Relaxed structures: Sb2Te3 on HfSSe

In the stack, the two sheets are strained by up to about 3% to share a cell.

The stack (Hf4S4Sb6Se4Te9), relaxed in r2SCAN+rVV10:
27
Lattice="7.3809 0 0 -3.6904 6.392 0 0 0 27.8638" pbc="T T F"
S -0.001 2.132 6.997
S 3.691 2.13 7
S -1.843 5.327 6.999
S 1.844 5.327 6.999
Hf -0.001 0.001 8.387
Hf 3.689 -0.001 8.384
Hf -1.842 3.195 8.385
Hf 1.844 3.197 8.385
Se 1.84 1.07 9.989
Se 5.533 1.061 9.994
Se 0.001 4.262 10.002
Se 3.697 4.26 9.979
Te 2.777 0.162 13.481
Te -0.914 2.306 13.478
Te 2.758 4.434 13.487
Sb 0.309 0.172 15.188
Sb 4.001 2.299 15.189
Sb 0.309 4.431 15.184
Te 5.231 0.172 17.175
Te 1.541 2.299 17.175
Te -2.152 4.431 17.176
Sb 2.77 0.17 19.163
Sb -0.92 2.301 19.163
Sb 2.771 4.432 19.163
Te 0.31 0.17 20.864
Te 4 2.301 20.864
Te 0.31 4.431 20.865
